Relaxed point defects in Sn2GeO6 (P321)

Each is one defect in a periodic cell, named by the atoms that it adds and removes. Nearby atoms may have rearranged, and its site needn't be the most stable one. Unless it was free, the lattice is the bulk crystal's, which may come from another functional.

O in place of one Sn atom (Ge9O55Sn17, charge +2, atomic moments summing to 1.6 μB), loosely relaxed in r2SCAN:
81
Lattice="8.6133 0 -4.6145 -4.3067 7.4594 -4.6145 4.3067 7.4594 4.6145" pbc="T T T"
Sn 5.601 9.714 -6.959
Sn 5.538 5.267 -6.867
Sn 1.714 7.466 -6.906
O 7.233 5.814 -5.852
O 4.269 10.874 -5.917
O 5.549 3.444 -5.835
O 1.363 5.722 -5.826
O 0.185 8.403 -5.789
O 7.173 10.55 -5.831
O 5.735 8.147 -5.683
O 2.982 8.341 -5.592
O 4.102 5.926 -5.496
Sn 2.764 10.247 -4.679
Sn 7.024 2.714 -4.619
Sn 2.69 4.677 -4.62
Sn -1.212 7.46 -4.614
Sn 7.457 7.473 -4.625
Ge 4.36 7.564 -4.621
Sn 7.033 12.199 -4.624
O 8.456 1.578 -3.585
O -2.924 6.807 -3.557
O 5.728 6.837 -3.575
O 4.187 9.101 -3.606
O 7.298 14.024 -3.575
O 1.354 9.269 -3.48
O 1.212 4.073 -3.391
O 7.172 4.355 -3.417
O 8.801 6.552 -3.411
O -1.349 9.132 -3.39
O 5.582 11.508 -3.361
O 2.863 11.825 -3.4
O 5.675 1.754 -3.332
O 4.201 4.1 -3.336
O 0.128 6.624 -3.318
O 7.289 9.117 -3.349
O 8.549 11.547 -3.321
O 3.053 6.644 -3.245
Ge 8.624 4.992 -2.359
Sn 5.625 5.225 -2.351
Sn 1.252 2.239 -2.33
Ge 4.282 2.496 -2.281
Ge -0.031 5.052 -2.317
O 2.3 7.282 -2.272
Sn 10.342 7.461 -2.337
Sn 5.616 9.695 -2.311
Ge -0.014 9.867 -2.288
Ge 8.618 9.953 -2.295
Ge 4.299 12.433 -2.33
Sn 1.296 12.653 -2.289
O 3.012 8.066 -1.462
O -0.101 3.405 -1.327
O 5.566 3.443 -1.26
O 10.024 5.714 -1.302
O 7.291 5.82 -1.293
O 0.151 8.285 -1.328
O 1.314 10.777 -1.283
O 4.214 10.815 -1.284
O 2.835 3.104 -1.243
O 8.817 8.389 -1.244
O 7.159 10.545 -1.218
O 2.962 13.238 -1.247
O 1.316 5.637 -1.129
O 11.629 8.366 -1.07
O 1.395 0.679 -1.045
O 4.241 5.807 -0.994
O 5.733 8.107 -1.046
O -0.121 13.331 -1.024
Sn 2.79 4.681 0.027
Ge 4.398 7.353 0.012
Sn 7.481 7.463 -0.014
Ge 12.895 7.461 -0.001
Sn 2.73 10.296 0.063
O 4.131 9.006 0.869
O 3.001 6.59 0.957
O 5.774 6.782 1.071
O 1.264 4.038 1.199
O 1.396 9.216 1.222
O 2.816 11.889 1.244
O 4.244 4.051 1.32
O 8.79 6.554 1.255
O 7.252 9.111 1.272

O in place of one Sn atom (Ge9O55Sn17, charge -2, atomic moments summing to 1.8 μB), loosely relaxed in r2SCAN:
81
Lattice="8.6133 0 -4.6145 -4.3067 7.4594 -4.6145 4.3067 7.4594 4.6145" pbc="T T T"
Sn 5.582 5.215 -6.944
Sn 1.73 7.464 -6.921
Sn 5.607 9.706 -6.888
O 1.398 5.712 -5.935
O 7.275 5.805 -5.938
O 0.172 8.387 -5.866
O 4.212 10.857 -5.908
O 5.564 3.428 -5.827
O 7.161 10.582 -5.843
O 4.185 5.895 -5.717
O 5.694 8.118 -5.652
O 3.009 8.356 -5.661
Sn 7.06 2.729 -4.63
Sn 2.74 4.808 -4.604
Ge 4.259 7.437 -4.579
Sn -1.145 7.474 -4.596
Sn 7.417 7.475 -4.63
Sn 2.682 10.126 -4.56
Sn 7.05 12.188 -4.631
O 8.502 1.592 -3.597
O 3.107 6.48 -3.579
O -2.898 6.773 -3.606
O 5.76 6.776 -3.597
O 4.222 9.052 -3.618
O 7.303 14.031 -3.612
O 0.127 6.449 -3.511
O 1.277 4.048 -3.379
O 4.261 4.027 -3.355
O 7.156 4.356 -3.415
O 8.781 6.532 -3.4
O 1.369 9.231 -3.392
O 5.576 11.498 -3.402
O 2.871 11.827 -3.412
O 5.722 1.748 -3.349
O -1.349 9.099 -3.322
O 7.252 9.103 -3.281
O 8.53 11.508 -3.333
Ge -0.086 4.997 -2.501
Ge 4.306 12.442 -2.352
Sn 1.3 2.273 -2.288
Ge 4.324 2.489 -2.288
Ge 8.591 4.967 -2.339
Sn 5.564 5.228 -2.328
Sn 10.309 7.456 -2.303
Sn 5.571 9.707 -2.285
Ge 0.1 9.798 -2.277
Ge 8.585 9.946 -2.252
Sn 1.308 12.651 -2.291
O 1.704 6.937 -1.762
O -0.059 3.468 -1.301
O 9.998 5.703 -1.287
O 7.257 5.82 -1.295
O 4.242 10.883 -1.272
O 2.971 13.303 -1.314
O 2.864 3.149 -1.211
O 5.578 3.439 -1.243
O 1.386 5.738 -1.249
O 8.786 8.375 -1.191
O 7.147 10.597 -1.189
O 1.266 10.886 -1.199
O 0.131 8.432 -1.087
O 1.435 0.702 -1.02
O 4.201 5.855 -0.977
O 5.749 8.135 -1.014
O 3.111 8.387 -1.025
O 11.622 8.361 -1.039
O -0.126 13.355 -1.042
Ge 0.005 0.008 -0.006
Sn 7.424 7.45 0.01
Ge 4.297 7.473 0.005
Sn 2.706 10.094 -0.033
Sn 2.847 4.699 0.102
O 2.992 6.564 1.041
O 5.718 6.777 1.048
O 4.197 9.036 1.086
O 1.266 4.038 1.199
O 8.804 6.552 1.196
O 2.784 11.734 1.175
O 4.269 4.044 1.335
O 7.274 9.111 1.293
O 1.381 9.207 1.323

O in place of one Sn atom (Ge9O55Sn17, charge -4), loosely relaxed in r2SCAN:
81
Lattice="8.6133 0 -4.6145 -4.3067 7.4594 -4.6145 4.3067 7.4594 4.6145" pbc="T T T"
O 5.204 7.151 -7.796
Sn 5.786 5.43 -7.083
Sn 5.614 9.594 -7.019
Sn 1.648 7.474 -6.915
O 1.463 5.649 -5.955
O 5.594 3.511 -5.894
O 0.297 8.456 -5.867
O 4.273 10.807 -5.932
O 7.156 10.632 -5.788
O 7.357 5.661 -5.734
O 3.078 8.334 -5.701
O 4.287 5.844 -5.603
O 5.79 8.207 -5.536
Sn 6.998 2.782 -4.669
Ge 8.575 0.086 -4.644
Sn 2.78 4.734 -4.639
Ge 4.328 7.43 -4.641
Sn 7.464 7.436 -4.636
Sn 2.742 10.129 -4.644
Sn 7.049 12.244 -4.596
O 8.422 1.744 -3.691
O 7.097 14.112 -3.721
O 2.974 6.57 -3.615
O 4.176 8.988 -3.577
O 5.747 6.801 -3.546
O 5.708 1.8 -3.415
O 1.336 3.961 -3.4
O 7.165 4.363 -3.375
O 0.184 6.359 -3.39
O 8.795 6.551 -3.399
O -1.232 6.824 -3.378
O 7.336 9.125 -3.357
O -1.321 9.419 -3.4
O 5.57 11.467 -3.423
O 2.874 11.743 -3.449
O 4.274 4.068 -3.34
O 1.417 9.234 -3.311
O 8.601 11.623 -3.329
Sn 5.64 9.676 -2.366
Sn 1.341 2.137 -2.269
Ge 4.344 2.458 -2.259
Ge 0.084 4.864 -2.288
Ge 8.635 4.941 -2.339
Sn 5.618 5.221 -2.303
Sn 1.653 7.456 -2.344
Sn 10.309 7.47 -2.323
Ge -0.037 10.009 -2.295
Ge 8.665 10.032 -2.31
Ge 4.289 12.398 -2.337
Sn 1.362 12.756 -2.236
O 2.884 3.148 -1.268
O 0.01 3.344 -1.259
O 1.467 5.683 -1.264
O 10 5.716 -1.303
O 7.307 5.826 -1.294
O 0.153 8.374 -1.252
O 7.19 10.574 -1.256
O 4.294 10.771 -1.31
O 3.023 13.098 -1.27
O 5.602 3.472 -1.215
O 8.783 8.412 -1.249
O 1.263 10.87 -1.205
O 1.299 0.557 -1.146
O 5.739 8.129 -1.068
O 11.559 8.406 -1.095
O 4.188 5.887 -1.046
O 2.977 8.312 -1.048
O -0.103 13.339 -0.963
Sn 2.788 4.694 0.035
Ge 4.305 7.453 -0.016
Sn 7.452 7.472 -0.011
Sn 2.769 10.163 -0.046
O 3.01 6.576 1.032
O 5.745 6.762 0.967
O 4.209 9.027 0.981
O 1.265 4.069 1.208
O 8.746 6.513 1.198
O 7.298 9.112 1.234
O 1.395 9.218 1.24
O 4.323 4.181 1.316
O 2.92 11.659 1.283

O in place of one Sn atom (Ge9O55Sn17, charge +3, atomic moments summing to 2.4 μB), loosely relaxed in r2SCAN:
81
Lattice="8.6133 0 -4.6145 -4.3067 7.4594 -4.6145 4.3067 7.4594 4.6145" pbc="T T T"
Sn 5.53 5.274 -6.886
Sn 1.718 7.465 -6.896
Sn 5.593 9.699 -6.941
O 7.268 5.879 -5.913
O 4.265 10.877 -5.924
O 5.56 3.45 -5.849
O 1.348 5.729 -5.789
O 0.187 8.4 -5.782
O 7.163 10.566 -5.837
O 5.741 8.139 -5.665
O 2.989 8.351 -5.596
O 4.108 5.925 -5.498
Sn -1.232 7.454 -4.675
Sn 2.776 10.251 -4.675
Sn 7.015 2.7 -4.614
Sn 2.71 4.667 -4.628
Sn 7.417 7.466 -4.559
Ge 4.346 7.565 -4.612
Sn 7.025 12.21 -4.622
O 8.462 1.573 -3.581
O -2.909 6.807 -3.569
O 5.71 6.824 -3.561
O 4.189 9.112 -3.607
O 7.305 14.019 -3.559
O 1.309 9.266 -3.498
O 1.244 4.081 -3.36
O 7.171 4.37 -3.445
O 8.824 6.537 -3.44
O 0.133 6.56 -3.357
O 2.859 11.821 -3.393
O 5.67 1.746 -3.331
O 4.198 4.09 -3.326
O 3.068 6.683 -3.256
O -1.302 9.046 -3.308
O 7.28 9.127 -3.346
O 5.584 11.515 -3.349
O 8.542 11.545 -3.326
Ge 8.629 4.983 -2.369
Sn 1.253 2.216 -2.339
Ge 4.282 2.488 -2.275
Ge -0.041 4.967 -2.311
Sn 5.622 5.209 -2.337
O 2.33 7.366 -2.295
Sn 10.358 7.459 -2.34
Sn 5.604 9.701 -2.295
Ge -0.012 9.953 -2.278
Ge 8.62 9.956 -2.298
Ge 4.298 12.43 -2.331
Sn 1.297 12.676 -2.299
O 3.047 8.126 -1.444
O -0.108 3.368 -1.325
O 5.568 3.434 -1.25
O 10.02 5.715 -1.314
O 7.3 5.821 -1.311
O 0.12 8.327 -1.311
O 8.821 8.387 -1.26
O 1.309 10.795 -1.276
O 4.22 10.828 -1.268
O 2.829 3.08 -1.213
O 7.163 10.536 -1.217
O 2.96 13.232 -1.247
O 1.383 0.672 -1.05
O 1.265 5.658 -1.104
O 5.743 8.101 -1.052
O 11.624 8.359 -1.059
O 4.222 5.812 -1.01
O -0.122 13.328 -1.022
Sn 2.783 4.692 0.022
Ge 4.4 7.356 -0.001
Sn 7.49 7.461 -0.018
Ge 12.888 7.456 0.007
Sn 2.727 10.282 0.053
O 4.131 9.007 0.868
O 3.013 6.588 0.957
O 5.779 6.786 1.057
O 1.273 4.015 1.191
O 1.374 9.196 1.185
O 2.818 11.87 1.242
O 4.248 4.065 1.306
O 8.794 6.551 1.262
O 7.256 9.107 1.276

O in place of one Sn atom (Ge9O55Sn17, charge +1, atomic moments summing to 2.6 μB), loosely relaxed in r2SCAN:
81
Lattice="8.6133 0 -4.6145 -4.3067 7.4594 -4.6145 4.3067 7.4594 4.6145" pbc="T T T"
Sn 5.551 5.256 -6.871
Sn 1.711 7.468 -6.908
Sn 5.597 9.702 -6.934
O 7.24 5.814 -5.859
O 4.255 10.87 -5.913
O 5.554 3.436 -5.835
O 1.359 5.731 -5.823
O 0.16 8.383 -5.833
O 7.167 10.547 -5.821
O 5.727 8.126 -5.674
O 2.983 8.342 -5.6
O 4.113 5.919 -5.507
Sn 2.757 10.227 -4.661
Sn 7.027 2.703 -4.62
Sn 2.696 4.702 -4.613
Sn -1.197 7.461 -4.618
Sn 7.454 7.467 -4.619
Ge 4.337 7.551 -4.588
Sn 7.037 12.198 -4.621
O 8.461 1.57 -3.58
O -2.915 6.792 -3.567
O 5.741 6.824 -3.572
O 4.218 9.131 -3.632
O 7.302 14.023 -3.571
O 1.3 9.262 -3.51
O 1.235 4.075 -3.379
O 7.167 4.346 -3.419
O 8.796 6.543 -3.405
O -1.355 9.108 -3.362
O 5.588 11.521 -3.354
O 2.855 11.824 -3.4
O 5.674 1.746 -3.345
O 4.206 4.084 -3.34
O 0.145 6.601 -3.332
O 3.125 6.689 -3.276
O 7.284 9.122 -3.341
O 8.549 11.542 -3.316
Ge 8.616 4.98 -2.354
Sn 1.248 2.224 -2.341
Ge 4.276 2.483 -2.287
Ge -0.005 5.045 -2.3
Sn 5.613 5.217 -2.347
O 2.349 7.436 -2.298
Sn 10.335 7.452 -2.338
Sn 5.607 9.705 -2.299
Ge -0.001 9.862 -2.284
Ge 8.615 9.949 -2.286
Ge 4.293 12.44 -2.332
Sn 1.281 12.662 -2.307
O 3.124 8.185 -1.385
O -0.108 3.376 -1.328
O 5.569 3.421 -1.263
O 10.019 5.706 -1.298
O 7.281 5.807 -1.291
O 0.167 8.302 -1.292
O 1.288 10.814 -1.261
O 4.221 10.84 -1.278
O 2.953 13.25 -1.262
O 2.829 3.091 -1.242
O 8.807 8.38 -1.24
O 7.158 10.559 -1.214
O 1.303 5.639 -1.121
O 5.746 8.108 -1.053
O 11.622 8.351 -1.062
O 1.394 0.675 -1.044
O 4.239 5.789 -0.991
O -0.128 13.331 -1.027
Sn 2.76 4.696 0.007
Ge 4.353 7.369 -0.034
Sn 7.459 7.454 -0.012
Ge 12.9 7.456 0.001
Sn 2.722 10.274 0.041
O 4.132 9.014 0.875
O 3.003 6.577 0.974
O 5.743 6.787 1.05
O 1.261 4.022 1.214
O 8.789 6.548 1.239
O 1.392 9.211 1.228
O 2.832 11.873 1.241
O 4.238 4.033 1.303
O 7.245 9.113 1.256

O in place of one Sn atom (Ge9O55Sn17, charge -1, atomic moments summing to 2.6 μB), loosely relaxed in r2SCAN:
81
Lattice="8.6133 0 -4.6145 -4.3067 7.4594 -4.6145 4.3067 7.4594 4.6145" pbc="T T T"
Sn 5.571 5.217 -6.941
Sn 1.722 7.467 -6.918
Sn 5.605 9.69 -6.926
O 1.399 5.712 -5.934
O 7.272 5.81 -5.939
O 4.258 10.873 -5.933
O 5.558 3.433 -5.829
O 0.193 8.403 -5.813
O 7.136 10.592 -5.835
O 4.178 5.903 -5.707
O 3.01 8.374 -5.664
O 5.688 8.138 -5.645
Sn 7.051 2.731 -4.638
Sn 2.737 4.803 -4.601
Sn -1.161 7.445 -4.603
Ge 4.256 7.443 -4.581
Sn 7.409 7.47 -4.627
Sn 2.789 10.187 -4.647
Sn 7.032 12.208 -4.613
O 8.496 1.592 -3.607
O 3.077 6.498 -3.587
O -2.905 6.783 -3.594
O 5.745 6.785 -3.593
O 4.184 9.06 -3.599
O 7.301 14.039 -3.609
O 0.123 6.45 -3.508
O 1.276 4.046 -3.375
O 7.16 4.353 -3.412
O 8.792 6.54 -3.418
O 1.334 9.227 -3.425
O 5.56 11.49 -3.407
O 2.869 11.802 -3.413
O 5.719 1.753 -3.339
O 4.262 4.037 -3.334
O -1.318 9.097 -3.322
O 7.249 9.103 -3.289
O 8.526 11.507 -3.343
Ge -0.098 4.99 -2.509
Ge 8.605 4.984 -2.365
Sn 1.301 2.269 -2.283
Ge 4.323 2.488 -2.281
Sn 5.578 5.234 -2.324
Sn 10.316 7.463 -2.307
Sn 5.574 9.704 -2.279
Ge 8.584 9.946 -2.255
Ge 4.309 12.438 -2.345
Sn 1.306 12.655 -2.3
Ge 0.014 9.842 -2.188
O 1.712 6.909 -1.735
O -0.064 3.467 -1.307
O 10.003 5.708 -1.297
O 7.273 5.814 -1.296
O 4.243 10.881 -1.268
O 2.964 13.285 -1.316
O 2.869 3.142 -1.203
O 5.588 3.433 -1.216
O 1.389 5.731 -1.243
O 8.788 8.375 -1.196
O 7.148 10.595 -1.191
O 1.291 10.851 -1.237
O 0.132 8.43 -1.09
O 1.436 0.695 -1.019
O 4.203 5.849 -0.979
O 5.75 8.13 -1.017
O 3.101 8.391 -1.026
O 11.624 8.361 -1.042
O -0.124 13.337 -1.037
Ge 4.299 7.47 0
Sn 7.429 7.454 0.011
Sn 2.722 10.095 -0.015
Sn 2.858 4.692 0.101
O 3.004 6.551 1.046
O 5.721 6.766 1.039
O 4.202 9.027 1.087
O 1.278 4.035 1.189
O 8.797 6.551 1.208
O 2.77 11.743 1.168
O 4.285 3.999 1.332
O 7.282 9.101 1.309
O 1.38 9.21 1.318
Ge 4.307 7.463 4.602

O in place of one Sn atom (Ge9O55Sn17, charge -3, atomic moments summing to 0.9 μB), loosely relaxed in r2SCAN:
81
Lattice="8.6133 0 -4.6145 -4.3067 7.4594 -4.6145 4.3067 7.4594 4.6145" pbc="T T T"
Sn 5.592 5.203 -6.94
Sn 1.736 7.476 -6.928
Sn 5.604 9.705 -6.881
O 1.409 5.737 -5.946
O 7.271 5.815 -5.94
O 0.171 8.379 -5.873
O 4.202 10.856 -5.906
O 5.552 3.422 -5.822
O 7.157 10.591 -5.839
O 4.186 5.893 -5.718
O 5.691 8.11 -5.665
O 3.01 8.357 -5.664
Sn 7.057 2.721 -4.639
Sn 2.727 4.817 -4.599
Ge 4.261 7.436 -4.579
Sn -1.141 7.464 -4.588
Sn 7.423 7.492 -4.641
Sn 2.679 10.131 -4.565
Sn 7.043 12.191 -4.625
O 4.25 9.08 -3.663
O 8.498 1.581 -3.59
O 3.111 6.486 -3.568
O -2.902 6.756 -3.61
O 5.764 6.776 -3.603
O 7.302 14.03 -3.612
O 0.138 6.444 -3.53
O 5.719 1.751 -3.354
O 1.275 4.024 -3.396
O 4.255 4.025 -3.354
O 7.152 4.349 -3.422
O 8.769 6.533 -3.399
O 1.359 9.238 -3.409
O 5.572 11.506 -3.4
O 2.87 11.833 -3.418
O -1.351 9.09 -3.312
O 7.223 9.112 -3.272
O 8.526 11.51 -3.332
Ge -0.049 5.018 -2.479
Ge 4.31 12.469 -2.362
Sn 1.296 2.264 -2.287
Ge 4.316 2.484 -2.287
Ge 8.587 4.964 -2.345
Sn 5.562 5.229 -2.338
Sn 10.303 7.461 -2.316
Ge 0.103 9.794 -2.267
Ge 8.561 9.946 -2.254
Sn 1.294 12.662 -2.31
Sn 5.523 9.705 -2.249
O 1.797 6.807 -1.529
O -0.088 3.423 -1.309
O 5.579 3.435 -1.254
O 10 5.704 -1.297
O 7.258 5.809 -1.298
O 4.266 10.967 -1.254
O 2.961 13.331 -1.345
O 2.872 3.12 -1.208
O 1.332 5.537 -1.208
O 8.78 8.374 -1.196
O 7.135 10.606 -1.187
O 1.271 10.9 -1.21
O 0.144 8.452 -1.063
O 3.267 8.55 -1.118
O 1.434 0.704 -1.008
O 4.225 5.848 -0.968
O 5.785 8.127 -1.019
O 11.604 8.342 -1.027
O -0.132 13.353 -1.047
Sn 7.418 7.443 0.012
Ge 4.273 7.5 -0.041
Sn 2.724 10.118 -0.031
Sn 2.814 4.707 0.076
O 2.978 6.589 1.01
O 5.703 6.783 1.036
O 4.186 9.02 1.116
O 1.258 4.021 1.219
O 8.814 6.56 1.177
O 2.798 11.743 1.186
O 4.24 4.049 1.33
O 7.274 9.1 1.291
O 1.379 9.217 1.325
Ge 4.312 7.461 4.607

Ge in place of one O atom (Ge10O53Sn18, charge +2), loosely relaxed in r2SCAN:
81
Lattice="8.6133 0 -4.6145 -4.3067 7.4594 -4.6145 4.3067 7.4594 4.6145" pbc="T T T"
Sn 5.607 5.175 -6.936
Sn 5.559 9.663 -6.948
Sn 1.719 7.364 -6.823
O 5.476 3.403 -5.914
O 7.1 10.605 -5.897
O 4.221 10.835 -5.885
O 1.384 5.643 -5.842
O 0.192 8.384 -5.757
O 7.38 5.66 -5.654
O 4.218 5.881 -5.654
O 5.738 8.112 -5.645
O 3.009 8.33 -5.611
Sn 6.681 2.381 -4.633
Sn 2.824 4.715 -4.633
Ge 4.319 7.441 -4.602
Sn -1.194 7.47 -4.614
Sn 7.445 7.589 -4.606
Sn 2.743 10.142 -4.563
Sn 7.024 12.189 -4.597
Ge 8.614 14.865 -4.569
Ge 8.037 4.409 -4.319
O 3.043 6.53 -3.565
O 5.782 6.736 -3.597
O 4.188 8.993 -3.556
O 7.284 13.993 -3.565
O 8.44 1.464 -3.528
O 1.345 3.993 -3.472
O -2.85 6.752 -3.539
O 0.165 6.582 -3.369
O 8.783 6.627 -3.434
O 5.532 11.483 -3.394
O 8.535 11.523 -3.373
O 2.831 11.804 -3.394
O 5.543 1.562 -3.276
O 4.373 4.034 -3.349
O -1.358 9.114 -3.339
O 1.387 9.212 -3.327
O 7.214 9.153 -3.341
Ge 0.124 4.972 -2.518
Sn 10.312 7.466 -2.376
Sn 1.306 2.223 -2.291
Sn 1.758 7.484 -2.3
Sn 5.555 9.721 -2.262
Ge 8.554 9.947 -2.333
Ge -0.026 9.96 -2.292
Ge 4.272 12.424 -2.326
Sn 1.277 12.69 -2.299
Ge 4.316 2.477 -2.203
Sn 5.557 5.292 -2.232
Ge 8.5 5.072 -2.053
O 5.686 3.429 -1.299
O 0.052 3.52 -1.344
O 1.433 5.716 -1.323
O 9.998 5.719 -1.288
O 4.189 10.86 -1.271
O 2.953 13.279 -1.262
O 2.892 3.141 -1.222
O 0.174 8.397 -1.244
O 8.803 8.391 -1.219
O 7.151 10.553 -1.222
O 1.225 10.896 -1.221
O 7.182 5.894 -1.12
O 11.617 8.264 -1.069
O 1.401 0.695 -0.981
O 4.178 5.936 -0.999
O 5.727 8.167 -0.987
O 3.011 8.367 -1.001
O -0.137 13.33 -1.007
Sn 2.789 4.767 -0.022
Sn 2.697 10.186 -0.007
Ge 4.311 7.507 0.053
Sn 7.448 7.55 0.093
O 1.186 3.998 1.015
O 3.012 6.554 1.037
O 5.713 6.845 1.101
O 4.145 9.072 1.078
O 1.36 9.223 1.246
O 2.886 11.83 1.226
O 4.249 4.066 1.253
O 8.781 6.526 1.257
O 7.282 9.152 1.323

Ge in place of one O atom (Ge10O53Sn18, charge +4), loosely relaxed in r2SCAN:
81
Lattice="8.6133 0 -4.6145 -4.3067 7.4594 -4.6145 4.3067 7.4594 4.6145" pbc="T T T"
Sn 1.748 7.425 -6.981
Sn 5.642 9.63 -7.006
Sn 5.638 5.222 -6.883
O 1.421 5.713 -5.904
O 7.302 5.813 -5.857
O 0.189 8.3 -5.907
O 7.132 10.565 -5.865
O 5.541 3.423 -5.807
O 3.027 8.319 -5.697
O 4.174 5.869 -5.649
O 5.691 8.169 -5.648
Ge 4.215 12.165 -4.806
Sn 7.008 2.66 -4.665
Sn 7.407 7.541 -4.681
Sn 2.768 4.709 -4.582
Ge 4.3 7.416 -4.611
Ge -4.278 7.452 -4.603
Sn -1.155 7.463 -4.59
Sn 2.574 9.97 -4.591
Sn 7.25 12.141 -4.611
O 8.443 1.573 -3.552
O 3.012 6.547 -3.576
O -2.883 6.796 -3.551
O 5.768 6.771 -3.595
O 4.165 9.021 -3.614
O 7.301 13.98 -3.636
O 8.847 6.654 -3.523
O 5.54 11.54 -3.523
O 5.673 1.695 -3.376
O 1.268 4.009 -3.399
O 0.185 6.518 -3.383
O 7.269 9.139 -3.358
O 2.911 11.75 -3.417
O 4.279 4.036 -3.333
O 7.182 4.252 -3.347
O -1.301 9.103 -3.35
O 1.336 9.11 -3.321
O 8.629 11.501 -3.325
Ge 8.669 5.071 -2.785
Sn 1.27 2.236 -2.287
Ge 4.311 2.456 -2.293
Ge 0.002 4.949 -2.342
Sn 5.593 5.214 -2.324
Sn 1.718 7.389 -2.257
Sn 10.38 7.485 -2.321
Sn 5.581 9.666 -2.339
Ge 0.018 9.934 -2.269
Ge 8.609 9.939 -2.268
Sn 1.275 12.702 -2.34
Ge 4.289 12.427 -2.078
O -0.088 3.382 -1.27
O 1.411 5.643 -1.259
O 9.922 5.581 -1.323
O 7.363 5.821 -1.3
O 7.127 10.585 -1.271
O 4.253 10.813 -1.265
O 1.285 10.903 -1.254
O 2.931 13.283 -1.259
O 2.886 3.056 -1.217
O 5.59 3.404 -1.238
O 0.197 8.403 -1.207
O 8.8 8.35 -1.242
O 5.7 8.124 -1.063
O -0.117 13.358 -1.06
O 1.436 0.676 -1.01
O 4.212 5.887 -1.04
O 2.997 8.344 -1.021
O 11.636 8.315 -1.017
Sn 2.829 4.704 -0.062
Ge 4.287 7.456 0.007
Sn 7.385 7.614 -0.012
Sn 2.71 10.153 0.034
O 8.705 6.32 1.031
O 3.013 6.505 1.045
O 5.752 6.769 0.99
O 1.29 3.961 1.149
O 4.165 9.002 1.05
O 2.86 11.804 1.218
O 4.288 4.028 1.257
O 7.259 9.142 1.274
O 1.392 9.211 1.301

Ge in place of one O atom (Ge10O53Sn18, charge +6), loosely relaxed in r2SCAN:
81
Lattice="8.6133 0 -4.6145 -4.3067 7.4594 -4.6145 4.3067 7.4594 4.6145" pbc="T T T"
Sn 5.692 9.498 -7.121
Sn 1.794 7.46 -6.98
Sn 5.634 5.235 -6.876
O 1.456 5.73 -5.894
O 0.227 8.312 -5.881
O 7.111 10.528 -5.904
O 5.512 3.429 -5.803
O 7.297 5.803 -5.838
O 4.158 5.885 -5.651
O 5.688 8.165 -5.653
O 3.051 8.378 -5.706
Sn 6.976 2.644 -4.677
Sn 7.394 7.541 -4.681
Sn 2.79 4.702 -4.551
Sn -1.135 7.437 -4.606
Ge 4.294 7.427 -4.611
Sn 7.282 12.085 -4.642
Sn 2.463 9.921 -4.527
O 4.163 9.079 -3.669
O 7.266 13.954 -3.677
O 8.409 1.538 -3.568
O 3.012 6.566 -3.572
O 5.771 6.789 -3.578
O 5.488 11.622 -3.592
O 2.985 11.742 -3.593
O 8.859 6.663 -3.524
O -2.886 6.821 -3.543
O 5.653 1.704 -3.385
O 1.259 4.007 -3.393
O 0.184 6.498 -3.375
O -1.228 9.081 -3.394
O 7.257 9.173 -3.385
O 4.295 4.043 -3.308
O 7.19 4.215 -3.319
O 8.631 11.506 -3.324
O 1.325 9.055 -3.247
Ge 8.682 5.056 -2.881
Sn 10.382 7.506 -2.363
Sn 5.572 9.644 -2.368
Sn 1.272 12.706 -2.377
Sn 1.249 2.246 -2.252
Ge 4.322 2.464 -2.267
Ge -0.014 4.938 -2.338
Sn 5.598 5.224 -2.316
Ge 8.597 9.955 -2.276
Sn 1.711 7.34 -2.211
Ge 0.028 9.92 -2.231
Ge 4.336 12.395 -1.951
O -0.116 3.375 -1.257
O 9.851 5.425 -1.316
O 7.425 5.734 -1.301
O 8.785 8.338 -1.271
O 7.101 10.572 -1.271
O 4.249 10.766 -1.278
O 1.32 10.91 -1.277
O 2.928 13.248 -1.287
O 2.894 3.042 -1.191
O 5.634 3.408 -1.236
O 1.4 5.604 -1.225
O 0.197 8.392 -1.177
O 5.678 8.103 -1.099
O -0.117 13.33 -1.08
O 1.438 0.652 -1.016
O 4.216 5.875 -1.025
O 2.99 8.326 -1.003
O 11.615 8.292 -1.031
Sn 2.845 4.679 -0.051
Ge 8.581 5.152 -0.002
Ge 4.278 7.443 0.015
Sn 7.339 7.786 -0.01
Ge 0.012 14.879 -0.015
Sn 2.705 10.139 0.051
O 5.78 6.778 0.967
O 3.021 6.467 1.074
O 8.668 6.55 1.11
O 4.167 8.988 1.057
O 1.295 3.901 1.153
O 4.335 3.99 1.235
O 2.849 11.804 1.214
O 1.371 9.222 1.291
O 7.24 9.221 1.306
